Relaxed surfaces of SbTe5 (P2/m)

Miller indices refer to the conventional cell with roughly a = 5.9 Å, b = 4.5 Å, c = 7.4 Å, beta = 95.6°. A slab's termination, or an adsorbate's site, needn't be the most stable one. Unless it was free, the lattice is the bulk crystal's, which may come from another functional.

A (102) slab (10 Sb and 50 Te atoms), relaxed in r2SCAN+rVV10:
60
Lattice="9.0209 0 0 0 14.5706 0 0 0 28.6902" pbc="T T F"
Sb 8.793 14.33 7.137
Te 2.144 7.166 7.262
Te 2.13 4.426 7.691
Te 7.119 4.377 7.9
Te 4.416 11.07 7.89
Te 8.981 11.607 7.88
Te 6.464 0.447 8.585
Te 1.853 0.825 8.754
Te 0.088 7.999 8.886
Te 4.688 8.596 8.901
Sb 4.964 4.86 9.705
Sb 0.08 4.968 9.818
Te 2.094 12.197 9.927
Te 6.62 12.362 9.972
Te 0.198 2.105 10.732
Te 4.738 2.196 10.779
Te 2.149 9.512 11.041
Te 6.801 9.472 10.999
Te 6.798 5.852 11.699
Te 4.412 13.205 11.745
Te 8.811 13.296 11.803
Te 2.548 6.196 11.958
Te 6.953 3.053 12.832
Te 2.558 3.201 12.881
Sb 4.444 10.394 12.917
Sb 8.921 10.409 12.995
Te 2.225 0.269 13.786
Te 4.356 7.388 13.849
Te 8.945 7.544 13.838
Te 6.767 0.174 13.884
Te 8.867 4.083 14.841
Te 2.256 11.296 14.806
Te 4.435 3.927 14.852
Te 6.736 11.201 14.904
Sb 4.41 1.061 15.696
Sb 8.955 1.076 15.773
Te 7.068 8.269 15.81
Te 2.443 8.418 15.859
Te 7.058 5.274 16.732
Te 4.301 12.745 16.887
Te 8.922 12.836 16.946
Te 2.288 5.618 16.991
Te 6.66 1.959 17.649
Te 2.291 1.999 17.692
Te 0.228 9.274 17.911
Te 4.708 9.365 17.958
Te 2.109 13.679 18.718
Te 6.604 13.844 18.763
Sb 4.59 6.502 18.872
Sb 0.454 6.61 18.985
Te 0.178 2.874 19.789
Te 4.598 3.472 19.805
Te 6.364 10.646 19.936
Te 1.954 11.023 20.105
Te 8.927 0.4 20.801
Te 2.608 7.093 20.79
Te 4.47 14.433 20.81
Te 6.64 7.044 20.999
Te 6.655 4.304 21.428
Sb 4.283 11.711 21.553

A (102) slab (5 Sb and 25 Te atoms), relaxed in r2SCAN+rVV10 with the first 10 atoms held:
30
Lattice="4.5105 0 0 0 14.5706 0 0 0 27.7607" pbc="T T F"
Sb 0 5.208 11.975
Te 2.255 12.493 11.975
Te 0 2.279 12.904
Te 2.255 9.56 12.943
Te 2.255 6.064 13.888
Te 0 13.346 13.927
Te 2.255 3.131 14.857
Sb 0 10.416 14.857
Te 2.255 0.198 15.825
Te 0 7.487 15.786
Te 2.255 13.457 6.941
Te 0 6.663 7.005
Te 2.255 10.763 7.716
Te 0 4.159 8.012
Te 2.255 7.722 8.917
Sb 0 14.281 8.884
Te 0 11.618 9.978
Te 2.255 4.374 10.108
Te 0 8.15 10.826
Te 2.255 0.675 10.853
Te 0 3.89 16.903
Te 2.255 11.222 16.961
Sb 0 1.115 17.696
Te 2.255 8.386 17.681
Te 0 12.57 18.79
Te 2.255 5.34 18.995
Te 2.255 1.783 19.84
Te 0 8.933 19.9
Te 2.255 13.691 20.474
Sb 0 6.285 20.655

A (001) slab (2 Sb and 10 Te atoms), relaxed in r2SCAN+rVV10 with the first 5 atoms held:
12
Lattice="4.5105 0 0 0 5.9524 0 0 0 27.4178" pbc="T T F"
Te 2.255 4.277 10.703
Sb 0 0 11.963
Te 2.255 1.675 13.223
Te 0 3.839 14.195
Te 2.255 5.53 15.49
Te 0 4.099 7.198
Te 2.255 5.81 8.284
Te 0 1.738 9.491
Te 0 1.347 16.83
Te 2.255 3.914 18.286
Sb 0 0.004 19.299
Te 2.255 1.941 20.291

A (011) slab (10 Sb and 50 Te atoms), relaxed in r2SCAN+rVV10:
60
Lattice="8.4159 0 0 1.1939 11.8448 0 0 0 33.2808" pbc="T T F"
Sb 3.189 5.799 7.203
Te 7.866 11.765 7.595
Te 0.888 7.232 8.043
Te 4.438 1.468 8.134
Te 5.289 7.358 8.144
Te 0.306 1.787 8.456
Te 6.983 3.882 9.359
Te 2.941 3.986 9.391
Te 3.247 9.881 9.748
Te 7.552 9.889 9.788
Sb 0.635 5.706 10.407
Te 4.996 6.025 10.803
Te 5.405 11.742 10.984
Sb 0.079 0.05 11.094
Te 2.732 8.129 11.81
Te 7.146 7.597 11.941
Te 2.155 1.853 12.082
Te 6.292 1.814 12.185
Te 4.437 4.438 13.328
Te 5.268 10.147 13.496
Te 9.435 10.169 13.517
Te 8.622 4.14 13.633
Sb 6.082 0.228 14.656
Te 2.377 6.131 14.676
Te 1.898 0.257 14.786
Sb 6.484 6.12 14.818
Te 8.152 2.321 15.762
Te 4.452 8.016 15.855
Te 3.989 2.117 15.961
Te 8.671 7.92 16.06
Te 2.699 10.579 17.22
Te 6.187 4.536 17.32
Te 6.918 10.482 17.426
Te 2.024 4.332 17.519
Sb 3.693 0.533 18.463
Te 8.278 6.396 18.495
Te 7.8 0.522 18.605
Sb 4.095 6.426 18.625
Te 1.555 2.513 19.648
Te 1.936 8.329 19.763
Te 6.103 8.351 19.785
Te 5.74 2.215 19.953
Te 3.884 4.839 21.096
Te 8.022 4.8 21.199
Te 4.224 10.901 21.34
Te 8.639 10.369 21.471
Sb 1.682 6.603 22.187
Te 5.966 6.757 22.297
Te 5.18 0.628 22.478
Sb 1.126 0.947 22.874
Te 3.818 8.609 23.493
Te 8.123 8.617 23.533
Te 7.236 2.667 23.89
Te 3.194 2.772 23.922
Te 1.454 4.867 24.825
Te 5.739 5.185 25.147
Te 6.082 11.141 25.137
Te 2.067 11.267 25.238
Te 3.505 6.733 25.686
Sb 6.987 0.855 26.078

A (111) slab (5 Sb and 25 Te atoms), relaxed in r2SCAN+rVV10:
30
Lattice="7.4683 0 0 2.0514 8.162 0 0 0 26.7998" pbc="T T F"
Te 0.07 0.063 7.13
Te 6.294 7.212 7.108
Te 8.515 4.253 7.181
Te 3.758 5.8 7.248
Sb 2.667 1.572 7.346
Te 5.501 3.04 7.346
Te 5.679 2.555 10.075
Te 2.558 1.456 10.221
Te 8.407 4.21 10.195
Sb 9.469 8.141 10.217
Te 3.738 5.591 10.381
Te 6.646 6.704 10.351
Te 8.396 3.784 13.164
Te 1.988 7.862 13.277
Te 5.77 2.273 13.4
Sb 6.796 6.354 13.4
Te 4.135 4.846 13.523
Te 3.144 0.762 13.636
Te 6.945 6.004 16.449
Te 2.385 7.117 16.419
Te 3.133 0.337 16.605
Te 1.514 3.09 16.579
Sb 4.122 4.567 16.583
Te 5.861 1.991 16.725
Te 6.039 1.507 19.453
Sb 1.404 2.974 19.454
Te 3.025 0.293 19.619
Te 2.365 6.908 19.552
Te 4.002 4.484 19.67
Te 7.297 5.496 19.692

A (10-1) slab (8 Sb and 40 Te atoms), relaxed in r2SCAN+rVV10:
48
Lattice="9.0209 0 0 0 8.7101 0 0 0 33.5647" pbc="T T F"
Sb 0 0.382 7.941
Te 2.189 7.368 8.264
Te 6.832 7.368 8.264
Te 0 4.931 8.969
Te 4.51 4.888 9.011
Te 2.297 3.053 9.738
Te 6.724 3.053 9.738
Te 4.51 0.965 10.56
Te 0 1.208 10.636
Te 2.204 7.46 11.262
Te 6.817 7.46 11.262
Sb 4.51 5.442 12.046
Sb 0 5.477 11.968
Te 2.278 3.528 12.84
Te 6.743 3.528 12.84
Te 4.51 1.183 13.479
Te 0 1.23 14.003
Te 2.254 7.913 14.298
Te 6.767 7.913 14.298
Te 0 5.989 14.962
Te 4.51 5.972 14.971
Te 2.323 3.676 15.922
Te 6.698 3.676 15.922
Sb 4.51 1.749 16.677
Sb 0 1.707 16.888
Te 2.187 8.49 17.642
Te 6.834 8.49 17.642
Te 0 6.194 18.594
Te 4.51 6.177 18.603
Te 2.256 4.254 19.267
Te 6.765 4.254 19.267
Te 4.51 2.226 19.562
Te 0 2.273 20.085
Te 2.233 8.638 20.725
Te 6.788 8.638 20.725
Sb 0 6.724 21.519
Sb 4.51 6.689 21.596
Te 2.307 4.706 22.303
Te 6.714 4.706 22.303
Te 4.51 2.248 22.929
Te 0 2.491 23.005
Te 2.214 0.403 23.827
Te 6.807 0.403 23.827
Te 4.51 7.235 24.596
Te 0 7.278 24.553
Te 2.321 4.798 25.301
Te 6.7 4.798 25.301
Sb 4.51 3.074 25.623
